Relaxed structures from a DFT study of the etch step (*N)2(*NH)SiCl + HF(g) + H2O(g) → (*N)2(*NH)SiF + HCl(g) + H2O(g) (HF replacing Cl, with H2O as the proton's relay) on β-Si3N4(0001) with 6.0 NH2 and 6.0 NH per nm²

They can include metastable forms, forms that only their symmetry keeps from distorting, and reference structures, such as a clean host or a free molecule. Many lattices were held, and may come from another functional. Learned potentials proposed many of the starting structures, and made any amorphous part.

A slab (1 Cl, 1 F, 46 H, 68 N, 1 O and 45 Si atoms), relaxed in r2SCAN+rVV10 with the first 60 atoms held:
162
Lattice="13.1581 0 0 -6.5791 11.3953 0 0 0 25" pbc="T T F"
H 10.907 0.976 6
H 6.859 1.361 6
H 1.971 1.461 6
H 4.328 4.775 6
H 0.28 5.159 6
H 8.55 5.26 6
H -2.251 8.573 6
H 6.859 8.958 6
H 1.971 9.058 6
H 4.546 1.866 6.36
H -0.657 2.727 6.36
H 9.269 3.005 6.359
H -2.033 5.664 6.36
H 5.922 6.525 6.36
H 2.689 6.803 6.359
H 4.546 9.463 6.36
H -0.657 10.323 6.36
H -3.89 10.602 6.359
N 8.772 0 7.197
Si 10.487 0.212 7.197
Si 7.731 1.379 7.197
Si 1.52 2.207 7.197
N -0.203 2.392 7.197
N 4.609 2.426 7.197
N 8.752 2.779 7.197
N 2.193 3.798 7.197
Si 3.908 4.011 7.197
Si 1.152 5.177 7.197
Si 8.099 6.006 7.197
N -1.97 6.225 7.197
N 6.376 6.191 7.197
N 2.173 6.577 7.197
N -4.386 7.597 7.197
Si -2.672 7.809 7.197
Si 7.731 8.975 7.197
Si 1.52 9.804 7.197
N -0.203 9.989 7.197
N 4.609 10.023 7.197
N -4.406 10.375 7.197
N 4.386 0 8.649
N 10.985 1.02 8.649
N 1.97 1.372 8.649
N 6.783 1.406 8.649
Si 5.059 1.591 8.649
Si -1.152 2.42 8.649
Si 9.251 3.586 8.649
N -2.193 3.799 8.649
N 4.406 4.818 8.649
N 0.203 5.205 8.649
N 8.549 5.171 8.649
Si -1.52 5.389 8.649
Si 5.427 6.218 8.649
Si 2.672 7.384 8.649
N 4.386 7.597 8.649
N -2.173 8.617 8.649
N 1.97 8.969 8.649
N 6.782 9.003 8.649
Si 5.059 9.188 8.649
Si -1.152 10.017 8.649
Si -3.908 11.183 8.649
N 8.773 -0.001 10.129
Si 10.493 0.199 10.102
Si 7.74 1.388 10.101
Si 1.507 2.212 10.095
N -0.218 2.387 10.098
N 4.613 2.413 10.095
N 8.76 2.791 10.093
N 2.191 3.8 10.134
Si 3.914 4.002 10.102
Si 1.156 5.194 10.105
Si 8.085 6.007 10.101
N -1.963 6.211 10.092
N 6.36 6.189 10.092
N 2.181 6.591 10.095
N -4.386 7.597 10.131
Si -2.665 7.797 10.102
Si 7.736 8.986 10.102
Si 1.506 9.804 10.103
N -0.219 9.99 10.094
N 4.618 10.011 10.093
N -4.404 10.394 10.093
N 4.387 0 11.647
N 10.99 1 11.557
N 1.96 1.38 11.562
N 6.795 1.415 11.554
Si 5.077 1.584 11.551
Si -1.173 2.407 11.554
Si 9.242 3.602 11.555
N 10.963 3.798 11.644
N 4.41 4.803 11.554
N 0.213 5.221 11.559
N 8.529 5.174 11.554
Si -1.508 5.387 11.554
Si 5.417 6.209 11.554
Si 2.669 7.403 11.557
N 4.387 7.598 11.642
N -2.169 8.6 11.553
N 1.951 8.973 11.556
N 6.793 9.011 11.551
Si 5.076 9.185 11.555
Si -1.163 10.002 11.557
Si -3.909 11.187 11.556
N -0.164 2.429 12.943
N 4.559 2.46 12.925
N 8.753 2.723 12.934
N 6.421 6.223 12.935
N -2.035 6.251 12.927
N 2.18 6.526 12.937
N -0.157 10.01 12.937
N 4.562 10.05 12.934
N -4.409 10.311 12.919
Si 10.475 0.224 13.023
Si 7.724 1.361 13.017
Si 1.517 2.263 12.965
Si 3.907 4.038 13.025
Si 1.133 5.182 13.032
Si 8.115 6.008 13.018
Si -2.689 7.829 13.019
Si 7.718 8.96 13.018
Si 1.537 9.8 13.025
N 2.197 3.811 13.178
N 8.767 7.597 13.179
N 2.189 11.393 13.184
H 9.511 2.677 13.617
H -0.495 3.115 13.627
H -2.466 5.619 13.605
H 2.931 6.487 13.629
H 6.088 6.913 13.611
H 4.16 9.415 13.624
H -0.52 10.652 13.64
H 4.357 1.838 13.701
H -3.718 10.34 13.665
N 10.913 1.131 14.424
N 6.727 1.317 14.434
N 4.353 4.927 14.423
N 0.121 5.105 14.417
N 8.682 5.175 14.419
N -2.24 8.714 14.432
N 6.715 8.885 14.422
N 2.103 8.974 14.428
H 5.327 5.176 14.523
H -0.592 5.823 14.465
H 11.893 1.318 14.584
H 6.179 2.143 14.637
H 8.379 4.221 14.561
H 1.799 8.026 14.598
H -1.254 8.869 14.592
H 6.079 9.658 14.57
Cl 1.977 1.264 14.797
H 10.452 0.843 15.277
H 7.22 1.009 15.263
H 3.95 4.621 15.299
H 0.594 5.032 15.311
H 8.651 5.708 15.278
H -2.698 8.391 15.275
H 7.222 8.67 15.272
H 2.108 9.519 15.28
H 2.543 2.852 16.133
O 2.902 3.456 16.816
H 1.931 4.65 17.143
F 1.33 5.388 17.258
H 3.119 2.892 17.565

A slab (1 Cl, 1 F, 46 H, 68 N, 1 O and 45 Si atoms), relaxed in r2SCAN+rVV10 with the first 60 atoms held:
162
Lattice="13.1581 0 0 -6.5791 11.3953 0 0 0 25" pbc="T T F"
H 10.907 0.976 6
H 6.859 1.361 6
H 1.971 1.461 6
H 4.328 4.775 6
H 0.28 5.159 6
H 8.55 5.26 6
H -2.251 8.573 6
H 6.859 8.958 6
H 1.971 9.058 6
H 4.546 1.866 6.36
H -0.657 2.727 6.36
H 9.269 3.005 6.359
H -2.033 5.664 6.36
H 5.922 6.525 6.36
H 2.689 6.803 6.359
H 4.546 9.463 6.36
H -0.657 10.323 6.36
H -3.89 10.602 6.359
N 8.772 0 7.197
Si 10.487 0.212 7.197
Si 7.731 1.379 7.197
Si 1.52 2.207 7.197
N -0.203 2.392 7.197
N 4.609 2.426 7.197
N 8.752 2.779 7.197
N 2.193 3.798 7.197
Si 3.908 4.011 7.197
Si 1.152 5.177 7.197
Si 8.099 6.006 7.197
N -1.97 6.225 7.197
N 6.376 6.191 7.197
N 2.173 6.577 7.197
N -4.386 7.597 7.197
Si -2.672 7.809 7.197
Si 7.731 8.975 7.197
Si 1.52 9.804 7.197
N -0.203 9.989 7.197
N 4.609 10.023 7.197
N -4.406 10.375 7.197
N 4.386 0 8.649
N 10.985 1.02 8.649
N 1.97 1.372 8.649
N 6.783 1.406 8.649
Si 5.059 1.591 8.649
Si -1.152 2.42 8.649
Si 9.251 3.586 8.649
N -2.193 3.799 8.649
N 4.406 4.818 8.649
N 0.203 5.205 8.649
N 8.549 5.171 8.649
Si -1.52 5.389 8.649
Si 5.427 6.218 8.649
Si 2.672 7.384 8.649
N 4.386 7.597 8.649
N -2.173 8.617 8.649
N 1.97 8.969 8.649
N 6.782 9.003 8.649
Si 5.059 9.188 8.649
Si -1.152 10.017 8.649
Si -3.908 11.183 8.649
Si 1.506 2.23 10.044
N 8.768 0.003 10.119
Si 10.485 0.194 10.099
Si 7.737 1.395 10.11
N -0.217 2.389 10.1
N 4.617 2.417 10.095
N 8.763 2.798 10.097
N 2.189 3.81 10.14
Si 3.925 4.003 10.108
Si 1.156 5.21 10.11
Si 8.085 6.011 10.1
N -1.949 6.215 10.097
N 6.357 6.185 10.096
N 2.181 6.6 10.101
N -4.387 7.599 10.11
Si -2.668 7.8 10.107
Si 7.733 8.982 10.104
Si 1.504 9.808 10.103
N -0.221 9.989 10.097
N 4.615 10.01 10.093
N -4.409 10.396 10.101
N 1.998 1.402 11.496
Si -1.198 2.391 11.543
N 4.384 0.004 11.629
N 10.981 0.993 11.554
N 6.8 1.425 11.564
Si 5.084 1.586 11.559
Si 9.241 3.617 11.559
N 4.4 4.808 11.568
N 0.229 5.212 11.577
N 8.543 5.194 11.553
Si -1.499 5.394 11.565
Si 5.419 6.215 11.564
Si 2.67 7.42 11.561
N 4.387 7.604 11.649
N -2.195 8.615 11.557
N 1.951 8.987 11.56
N 6.793 9.011 11.552
Si 5.079 9.193 11.56
Si -1.172 10.003 11.555
Si -3.902 11.185 11.561
N -2.184 3.799 11.655
Si 1.498 2.414 12.719
N -0.143 2.373 12.934
N 4.52 2.442 12.922
N 8.744 2.753 12.933
N 6.423 6.209 12.943
N -2.007 6.269 12.929
N 2.176 6.543 12.945
N -0.162 10.017 12.929
N 4.574 10.064 12.939
Si 10.468 0.231 13.038
Si 3.941 4.032 13.049
Si 8.127 6.039 13.019
Si -2.685 7.834 13.047
Si 7.71 8.998 13.033
Si 1.53 9.821 13.029
N -4.494 10.418 12.956
Si 7.729 1.386 13.052
Si 1.117 5.227 13.078
N -4.396 7.64 13.132
N 8.765 0.009 13.156
N 2.2 3.823 13.226
H -2.392 5.644 13.638
H 6.085 6.884 13.632
H 4.204 9.431 13.648
H 4.368 1.827 13.729
H 9.463 2.769 13.655
H -0.491 2.954 13.695
H 2.9 6.543 13.664
H -0.648 10.398 13.735
H -4.018 10.724 13.81
N 10.903 1.137 14.432
N 8.71 5.24 14.427
N 6.728 8.888 14.445
N 2.075 9.005 14.444
N 6.905 1.546 14.541
N 4.335 4.898 14.471
N 0.187 5.159 14.487
N -2.169 8.477 14.542
H 6.331 2.377 14.616
H 5.303 5.14 14.628
H 1.741 8.073 14.643
H 6.112 9.665 14.644
H 11.861 1.228 14.742
H 8.374 4.317 14.664
H -0.562 5.802 14.687
H -1.168 8.536 14.678
H 6.371 0.787 14.948
H -2.603 9.301 14.944
H 10.276 1.039 15.22
H 0.353 4.466 15.203
H 8.824 5.824 15.244
H 3.891 4.539 15.31
H 7.252 8.631 15.273
H 2.099 9.575 15.28
Cl 3.816 0.366 15.391
F 0.476 2.551 15.841
H 1.393 2.653 16.199
H 3.216 2.009 16.261
O 2.787 2.841 16.626
H 2.875 2.77 17.583

A slab (1 Cl, 1 F, 46 H, 68 N, 1 O and 45 Si atoms), relaxed in r2SCAN+rVV10 with the first 60 atoms held:
162
Lattice="13.1581 0 0 -6.5791 11.3953 0 0 0 25" pbc="T T F"
H 10.907 0.976 6
H 6.859 1.361 6
H 1.971 1.461 6
H 4.328 4.775 6
H 0.28 5.159 6
H 8.55 5.26 6
H -2.251 8.573 6
H 6.859 8.958 6
H 1.971 9.058 6
H 4.546 1.866 6.36
H -0.657 2.727 6.36
H 9.269 3.005 6.359
H -2.033 5.664 6.36
H 5.922 6.525 6.36
H 2.689 6.803 6.359
H 4.546 9.463 6.36
H -0.657 10.323 6.36
H -3.89 10.602 6.359
N 8.772 0 7.197
Si 10.487 0.212 7.197
Si 7.731 1.379 7.197
Si 1.52 2.207 7.197
N -0.203 2.392 7.197
N 4.609 2.426 7.197
N 8.752 2.779 7.197
N 2.193 3.798 7.197
Si 3.908 4.011 7.197
Si 1.152 5.177 7.197
Si 8.099 6.006 7.197
N -1.97 6.225 7.197
N 6.376 6.191 7.197
N 2.173 6.577 7.197
N -4.386 7.597 7.197
Si -2.672 7.809 7.197
Si 7.731 8.975 7.197
Si 1.52 9.804 7.197
N -0.203 9.989 7.197
N 4.609 10.023 7.197
N -4.406 10.375 7.197
N 4.386 0 8.649
N 10.985 1.02 8.649
N 1.97 1.372 8.649
N 6.783 1.406 8.649
Si 5.059 1.591 8.649
Si -1.152 2.42 8.649
Si 9.251 3.586 8.649
N -2.193 3.799 8.649
N 4.406 4.818 8.649
N 0.203 5.205 8.649
N 8.549 5.171 8.649
Si -1.52 5.389 8.649
Si 5.427 6.218 8.649
Si 2.672 7.384 8.649
N 4.386 7.597 8.649
N -2.173 8.617 8.649
N 1.97 8.969 8.649
N 6.782 9.003 8.649
Si 5.059 9.188 8.649
Si -1.152 10.017 8.649
Si -3.908 11.183 8.649
N 8.772 0 10.13
Si 10.493 0.198 10.102
Si 7.74 1.392 10.102
Si 1.508 2.218 10.083
N -0.218 2.39 10.096
N 4.617 2.415 10.096
N 8.761 2.794 10.095
N 2.193 3.805 10.127
Si 3.916 4.002 10.103
Si 1.159 5.195 10.101
Si 8.086 6.007 10.101
N -1.959 6.213 10.092
N 6.36 6.186 10.094
N 2.181 6.594 10.096
N -4.385 7.596 10.121
Si -2.665 7.799 10.106
Si 7.737 8.981 10.101
Si 1.503 9.805 10.102
N -0.221 9.989 10.097
N 4.618 10.01 10.094
N -4.402 10.389 10.099
N 1.975 1.393 11.532
N 4.386 0.001 11.649
N 10.991 1 11.557
N 6.797 1.42 11.556
Si 5.079 1.584 11.552
Si -1.169 2.405 11.555
Si 9.246 3.609 11.557
N -2.189 3.797 11.649
N 4.407 4.803 11.559
N 0.218 5.214 11.557
N 8.536 5.181 11.554
Si -1.505 5.388 11.554
Si 5.42 6.208 11.558
Si 2.67 7.406 11.557
N 4.388 7.597 11.647
N -2.177 8.602 11.559
N 1.951 8.976 11.557
N 6.795 9.003 11.551
Si 5.079 9.184 11.556
Si -1.168 9.999 11.56
Si -3.91 11.197 11.554
Si 1.531 2.256 12.933
N -0.153 2.41 12.945
N 4.552 2.455 12.929
N 8.748 2.735 12.936
N 6.424 6.211 12.94
N -2.007 6.258 12.927
N 2.178 6.53 12.939
N -0.158 10.022 12.938
N 4.566 10.051 12.936
N -4.459 10.361 12.934
Si 10.475 0.225 13.022
Si 7.727 1.37 13.021
Si 3.905 4.034 13.028
Si 1.139 5.181 13.022
Si 8.124 6.017 13.02
Si -2.682 7.825 13.042
Si 7.716 8.968 13.023
Si 1.536 9.808 13.021
N 8.77 0.003 13.182
N 2.192 3.808 13.182
N -4.39 7.612 13.16
H 9.492 2.71 13.633
H -0.482 3.106 13.618
H -2.393 5.632 13.634
H 2.928 6.491 13.631
H 6.086 6.891 13.623
H 4.166 9.416 13.629
H -0.511 10.684 13.629
H 4.375 1.831 13.708
H -3.999 10.654 13.787
F 1.987 1.419 14.262
N 10.914 1.131 14.426
N 6.733 1.319 14.429
N 4.338 4.909 14.444
N 0.147 5.096 14.433
N 8.696 5.201 14.424
N 6.729 8.888 14.435
N 2.096 8.977 14.428
N -2.171 8.514 14.523
H 11.896 1.309 14.581
H 8.369 4.267 14.621
H 5.315 5.144 14.558
H -0.521 5.844 14.578
H 1.771 8.03 14.568
H -1.227 8.874 14.559
H 6.087 9.65 14.603
H 6.169 2.124 14.663
H -2.792 9.126 15.032
H 10.453 0.835 15.276
H 7.153 0.924 15.259
H 3.941 4.538 15.3
H 0.667 4.907 15.281
H 8.77 5.767 15.259
H 7.223 8.625 15.278
H 2.037 9.515 15.283
H 2.451 2.399 15.656
O 2.937 2.655 16.463
H 3.701 1.165 16.626
Cl -2.37 11.332 16.659
H 2.273 2.695 17.16

A slab (1 Cl, 1 F, 46 H, 68 N, 1 O and 45 Si atoms), relaxed in r2SCAN+rVV10 with the first 60 atoms held:
162
Lattice="13.1581 0 0 -6.5791 11.3953 0 0 0 25" pbc="T T F"
H 10.907 0.976 6
H 6.859 1.361 6
H 1.971 1.461 6
H 4.328 4.775 6
H 0.28 5.159 6
H 8.55 5.26 6
H -2.251 8.573 6
H 6.859 8.958 6
H 1.971 9.058 6
H 4.546 1.866 6.36
H -0.657 2.727 6.36
H 9.269 3.005 6.359
H -2.033 5.664 6.36
H 5.922 6.525 6.36
H 2.689 6.803 6.359
H 4.546 9.463 6.36
H -0.657 10.323 6.36
H -3.89 10.602 6.359
N 8.772 0 7.197
Si 10.487 0.212 7.197
Si 7.731 1.379 7.197
Si 1.52 2.207 7.197
N -0.203 2.392 7.197
N 4.609 2.426 7.197
N 8.752 2.779 7.197
N 2.193 3.798 7.197
Si 3.908 4.011 7.197
Si 1.152 5.177 7.197
Si 8.099 6.006 7.197
N -1.97 6.225 7.197
N 6.376 6.191 7.197
N 2.173 6.577 7.197
N -4.386 7.597 7.197
Si -2.672 7.809 7.197
Si 7.731 8.975 7.197
Si 1.52 9.804 7.197
N -0.203 9.989 7.197
N 4.609 10.023 7.197
N -4.406 10.375 7.197
N 4.386 0 8.649
N 10.985 1.02 8.649
N 1.97 1.372 8.649
N 6.783 1.406 8.649
Si 5.059 1.591 8.649
Si -1.152 2.42 8.649
Si 9.251 3.586 8.649
N -2.193 3.799 8.649
N 4.406 4.818 8.649
N 0.203 5.205 8.649
N 8.549 5.171 8.649
Si -1.52 5.389 8.649
Si 5.427 6.218 8.649
Si 2.672 7.384 8.649
N 4.386 7.597 8.649
N -2.173 8.617 8.649
N 1.97 8.969 8.649
N 6.782 9.003 8.649
Si 5.059 9.188 8.649
Si -1.152 10.017 8.649
Si -3.908 11.183 8.649
N 8.774 0 10.125
Si 10.494 0.198 10.101
Si 7.741 1.389 10.101
Si 1.508 2.211 10.095
N -0.216 2.389 10.096
N 4.614 2.412 10.096
N 8.76 2.793 10.095
N 2.19 3.799 10.124
Si 3.91 3.999 10.098
Si 1.157 5.192 10.1
Si 8.089 6.008 10.102
N -1.965 6.211 10.093
N 6.363 6.19 10.093
N 2.181 6.591 10.095
N -4.387 7.6 10.13
Si -2.665 7.799 10.103
Si 7.735 8.987 10.103
Si 1.505 9.806 10.102
N -0.221 9.989 10.096
N 4.618 10.008 10.094
N -4.405 10.394 10.096
N 4.401 4.806 11.547
Si 5.413 6.204 11.546
N 10.998 0.998 11.553
N 1.966 1.383 11.561
N 6.797 1.412 11.553
Si 5.081 1.583 11.552
Si -1.168 2.407 11.553
Si 9.245 3.602 11.559
N -2.192 3.799 11.65
N 0.212 5.22 11.551
N 8.538 5.179 11.555
Si -1.508 5.39 11.557
Si 2.661 7.407 11.556
N -2.174 8.6 11.556
N 1.951 8.978 11.554
N 6.79 9.009 11.557
Si 5.071 9.182 11.555
Si -1.162 9.999 11.561
Si -3.909 11.19 11.559
N 4.387 -0.001 11.653
N 4.383 7.593 11.651
N -0.156 2.426 12.94
N 4.576 2.467 12.927
N 8.747 2.729 12.939
N 6.423 6.183 12.925
N -2.008 6.261 12.938
N 2.158 6.538 12.939
N -0.157 9.996 12.943
N 4.546 10.035 12.944
N -4.427 10.323 12.924
Si 10.478 0.232 13.023
Si 7.727 1.36 13.018
Si 1.527 2.259 12.972
Si 3.904 4.033 13.012
Si 1.134 5.179 13.016
Si 8.123 6.001 13.024
Si -2.682 7.832 13.029
Si 7.728 8.956 13.02
Si 1.537 9.805 13.028
N 2.197 3.819 13.14
N 8.768 7.592 13.181
N 2.195 11.394 13.159
H 9.506 2.668 13.623
H -0.494 3.111 13.619
H -2.405 5.626 13.631
H 2.894 6.526 13.644
H 4.017 9.412 13.563
H -0.518 10.638 13.648
H 4.366 1.851 13.706
H 5.981 6.694 13.68
H -3.76 10.386 13.689
H 5.834 9.36 14.328
N 10.908 1.155 14.41
N 6.739 1.29 14.436
N 4.334 4.902 14.443
N 0.15 5.06 14.425
N 8.669 5.184 14.434
N -2.257 8.722 14.438
N 2.126 9.002 14.426
H 11.896 1.356 14.504
N 6.778 9.007 14.478
H 8.404 4.224 14.598
H -0.502 5.805 14.626
H -1.283 8.9 14.639
H 6.182 2.101 14.664
H 5.32 4.972 14.656
H 1.819 8.072 14.66
Cl 2.046 1.349 14.809
H 6.758 8.157 15.028
H 2.378 9.552 15.238
H 10.565 0.727 15.265
H 7.236 0.96 15.255
H 3.816 4.603 15.261
H 0.618 4.726 15.257
H 8.737 5.724 15.285
H -2.786 8.513 15.273
H 6.86 10.196 15.787
H 0.345 0.253 16.326
F 4.124 10.497 16.593
H 5.099 10.638 16.612
O 6.589 10.774 16.556

A slab (1 Cl, 1 F, 46 H, 68 N, 1 O and 45 Si atoms), relaxed in r2SCAN+rVV10 with the first 60 atoms held:
162
Lattice="13.1581 0 0 -6.5791 11.3953 0 0 0 25" pbc="T T F"
H 10.907 0.976 6
H 6.859 1.361 6
H 1.971 1.461 6
H 4.328 4.775 6
H 0.28 5.159 6
H 8.55 5.26 6
H -2.251 8.573 6
H 6.859 8.958 6
H 1.971 9.058 6
H 4.546 1.866 6.36
H -0.657 2.727 6.36
H 9.269 3.005 6.359
H -2.033 5.664 6.36
H 5.922 6.525 6.36
H 2.689 6.803 6.359
H 4.546 9.463 6.36
H -0.657 10.323 6.36
H -3.89 10.602 6.359
N 8.772 0 7.197
Si 10.487 0.212 7.197
Si 7.731 1.379 7.197
Si 1.52 2.207 7.197
N -0.203 2.392 7.197
N 4.609 2.426 7.197
N 8.752 2.779 7.197
N 2.193 3.798 7.197
Si 3.908 4.011 7.197
Si 1.152 5.177 7.197
Si 8.099 6.006 7.197
N -1.97 6.225 7.197
N 6.376 6.191 7.197
N 2.173 6.577 7.197
N -4.386 7.597 7.197
Si -2.672 7.809 7.197
Si 7.731 8.975 7.197
Si 1.52 9.804 7.197
N -0.203 9.989 7.197
N 4.609 10.023 7.197
N -4.406 10.375 7.197
N 4.386 0 8.649
N 10.985 1.02 8.649
N 1.97 1.372 8.649
N 6.783 1.406 8.649
Si 5.059 1.591 8.649
Si -1.152 2.42 8.649
Si 9.251 3.586 8.649
N -2.193 3.799 8.649
N 4.406 4.818 8.649
N 0.203 5.205 8.649
N 8.549 5.171 8.649
Si -1.52 5.389 8.649
Si 5.427 6.218 8.649
Si 2.672 7.384 8.649
N 4.386 7.597 8.649
N -2.173 8.617 8.649
N 1.97 8.969 8.649
N 6.782 9.003 8.649
Si 5.059 9.188 8.649
Si -1.152 10.017 8.649
Si -3.908 11.183 8.649
N 8.771 -0.001 10.127
Si 10.491 0.198 10.103
Si 7.739 1.389 10.1
Si 1.51 2.212 10.094
N -0.218 2.388 10.105
N 4.615 2.415 10.095
N 8.76 2.792 10.094
N 2.192 3.8 10.125
Si 3.914 4.002 10.101
Si 1.159 5.191 10.098
Si 8.085 6.006 10.102
N -1.963 6.209 10.093
N 6.359 6.187 10.095
N 2.18 6.592 10.095
N -4.385 7.596 10.127
Si -2.665 7.796 10.102
Si 7.737 8.984 10.101
Si 1.504 9.805 10.101
N -0.22 9.989 10.095
N 4.617 10.01 10.093
N -4.404 10.392 10.092
N 0.213 5.21 11.549
N 6.793 9.003 11.55
N 4.387 0.002 11.649
N 10.978 1 11.56
N 1.973 1.385 11.555
N 6.795 1.417 11.552
Si 5.077 1.587 11.551
Si -1.175 2.399 11.56
Si 9.242 3.602 11.555
N 4.402 4.805 11.555
N 8.53 5.174 11.554
Si -1.509 5.386 11.556
Si 5.417 6.206 11.558
Si 2.669 7.406 11.553
N 4.386 7.596 11.646
N -2.17 8.6 11.553
N 1.952 8.976 11.554
Si 5.077 9.183 11.554
Si -1.164 10.002 11.557
Si -3.909 11.188 11.554
N 10.964 3.795 11.655
N -0.157 2.382 12.946
N 4.568 2.468 12.927
N 8.745 2.727 12.935
N 6.419 6.206 12.942
N -2.023 6.256 12.928
N 2.169 6.537 12.936
N -0.158 10.009 12.937
N 4.571 10.051 12.934
N -4.415 10.31 12.912
Si 10.474 0.218 13.03
Si 7.722 1.362 13.016
Si 1.527 2.239 12.976
Si 3.898 4.036 13.023
Si 1.144 5.183 13.008
Si 8.116 6.003 13.022
Si -2.689 7.829 13.02
Si 7.716 8.956 13.018
Si 1.537 9.803 13.022
N 8.765 0 13.174
N 2.183 3.806 13.153
N 8.766 7.593 13.179
H 9.496 2.702 13.625
H -2.425 5.632 13.629
H 2.922 6.495 13.625
H 6.083 6.889 13.624
H 4.186 9.418 13.635
H -0.513 10.665 13.632
H 4.352 1.847 13.7
H -3.74 10.359 13.671
H -0.629 2.684 13.792
N 10.89 1.095 14.45
N 6.728 1.309 14.432
N 4.31 4.921 14.435
N 8.687 5.173 14.424
N -2.24 8.715 14.43
N 6.718 8.881 14.425
N 2.104 8.985 14.429
N 0.267 5.323 14.5
H -0.252 6.197 14.53
H 6.165 2.123 14.641
H 8.369 4.228 14.582
H 5.277 5.158 14.604
H 1.811 8.035 14.605
H -1.261 8.916 14.579
H 6.094 9.661 14.583
H -0.406 4.593 14.722
H 11.836 1.179 14.793
Cl 2.058 1.281 14.777
H 10.258 0.982 15.23
H 7.21 0.991 15.263
H 3.806 4.715 15.287
H 8.671 5.716 15.278
H -2.696 8.426 15.284
H 7.23 8.66 15.271
H 2.121 9.535 15.278
H 1.292 4.65 15.82
H 2.043 3.3 15.983
F -0.674 2.943 16.144
H 0.202 3.297 16.42
O 1.563 3.969 16.497

A slab (1 Cl, 1 F, 46 H, 68 N, 1 O and 45 Si atoms), relaxed in r2SCAN+rVV10 with the first 60 atoms held:
162
Lattice="13.1581 0 0 -6.5791 11.3953 0 0 0 25" pbc="T T F"
H 10.907 0.976 6
H 6.859 1.361 6
H 1.971 1.461 6
H 4.328 4.775 6
H 0.28 5.159 6
H 8.55 5.26 6
H -2.251 8.573 6
H 6.859 8.958 6
H 1.971 9.058 6
H 4.546 1.866 6.36
H -0.657 2.727 6.36
H 9.269 3.005 6.359
H -2.033 5.664 6.36
H 5.922 6.525 6.36
H 2.689 6.803 6.359
H 4.546 9.463 6.36
H -0.657 10.323 6.36
H -3.89 10.602 6.359
N 8.772 0 7.197
Si 10.487 0.212 7.197
Si 7.731 1.379 7.197
Si 1.52 2.207 7.197
N -0.203 2.392 7.197
N 4.609 2.426 7.197
N 8.752 2.779 7.197
N 2.193 3.798 7.197
Si 3.908 4.011 7.197
Si 1.152 5.177 7.197
Si 8.099 6.006 7.197
N -1.97 6.225 7.197
N 6.376 6.191 7.197
N 2.173 6.577 7.197
N -4.386 7.597 7.197
Si -2.672 7.809 7.197
Si 7.731 8.975 7.197
Si 1.52 9.804 7.197
N -0.203 9.989 7.197
N 4.609 10.023 7.197
N -4.406 10.375 7.197
N 4.386 0 8.649
N 10.985 1.02 8.649
N 1.97 1.372 8.649
N 6.783 1.406 8.649
Si 5.059 1.591 8.649
Si -1.152 2.42 8.649
Si 9.251 3.586 8.649
N -2.193 3.799 8.649
N 4.406 4.818 8.649
N 0.203 5.205 8.649
N 8.549 5.171 8.649
Si -1.52 5.389 8.649
Si 5.427 6.218 8.649
Si 2.672 7.384 8.649
N 4.386 7.597 8.649
N -2.173 8.617 8.649
N 1.97 8.969 8.649
N 6.782 9.003 8.649
Si 5.059 9.188 8.649
Si -1.152 10.017 8.649
Si -3.908 11.183 8.649
N 8.774 0 10.124
Si 10.494 0.198 10.101
Si 7.741 1.389 10.101
Si 1.508 2.211 10.095
N -0.216 2.389 10.096
N 4.614 2.412 10.096
N 8.76 2.793 10.095
N 2.19 3.799 10.124
Si 3.911 3.999 10.098
Si 1.158 5.192 10.1
Si 8.089 6.008 10.102
N -1.965 6.211 10.093
N 6.362 6.19 10.093
N 2.181 6.591 10.095
N -4.387 7.6 10.13
Si -2.666 7.799 10.104
Si 7.735 8.987 10.104
Si 1.505 9.806 10.102
N -0.221 9.989 10.096
N 4.618 10.008 10.093
N -4.405 10.394 10.096
N 4.401 4.806 11.548
Si 5.413 6.205 11.546
N 10.999 0.998 11.553
N 1.966 1.382 11.561
N 6.797 1.412 11.553
Si 5.081 1.583 11.552
Si -1.168 2.407 11.553
Si 9.244 3.602 11.559
N -2.192 3.799 11.649
N 0.212 5.22 11.551
N 8.537 5.179 11.555
Si -1.508 5.39 11.556
Si 2.661 7.407 11.556
N -2.173 8.6 11.557
N 1.951 8.978 11.554
N 6.79 9.009 11.557
Si 5.071 9.182 11.555
Si -1.162 9.999 11.561
Si -3.909 11.19 11.559
N 4.387 -0.001 11.653
N 4.383 7.593 11.651
N -0.156 2.426 12.94
N 4.575 2.466 12.927
N 8.747 2.729 12.939
N 6.423 6.184 12.925
N -2.01 6.259 12.937
N 2.158 6.538 12.939
N -0.157 9.997 12.942
N 4.546 10.036 12.944
N -4.426 10.322 12.924
Si 10.478 0.232 13.022
Si 7.727 1.359 13.018
Si 1.527 2.258 12.972
Si 3.904 4.033 13.012
Si 1.134 5.179 13.016
Si 8.123 6.002 13.024
Si -2.682 7.831 13.029
Si 7.728 8.957 13.021
Si 1.537 9.805 13.028
N 2.197 3.819 13.14
N 8.768 7.593 13.182
N 2.195 11.393 13.159
H 9.506 2.667 13.623
H -0.493 3.112 13.619
H -2.407 5.625 13.63
H 2.893 6.527 13.644
H 4.017 9.412 13.562
H -0.518 10.639 13.647
H 4.367 1.851 13.706
H 5.983 6.7 13.678
H -3.76 10.385 13.69
H 5.832 9.357 14.328
N 10.907 1.156 14.409
N 6.739 1.289 14.436
N 4.335 4.902 14.444
N 0.15 5.061 14.425
N 8.668 5.183 14.434
N -2.252 8.72 14.438
N 2.127 9.002 14.426
H 11.894 1.36 14.504
N 6.777 9.007 14.478
H 8.403 4.222 14.596
H -0.504 5.804 14.625
H -1.277 8.897 14.631
H 6.183 2.101 14.665
H 5.321 4.974 14.655
H 1.817 8.072 14.66
Cl 2.044 1.347 14.809
H 6.762 8.161 15.033
H 2.377 9.551 15.238
H 10.562 0.729 15.265
H 7.236 0.959 15.255
H 3.819 4.601 15.262
H 0.617 4.73 15.258
H 8.731 5.721 15.286
H -2.769 8.495 15.277
H 6.848 10.206 15.788
H 0.316 0.262 16.333
F 4.103 10.496 16.593
H 5.079 10.637 16.61
O 6.566 10.778 16.557
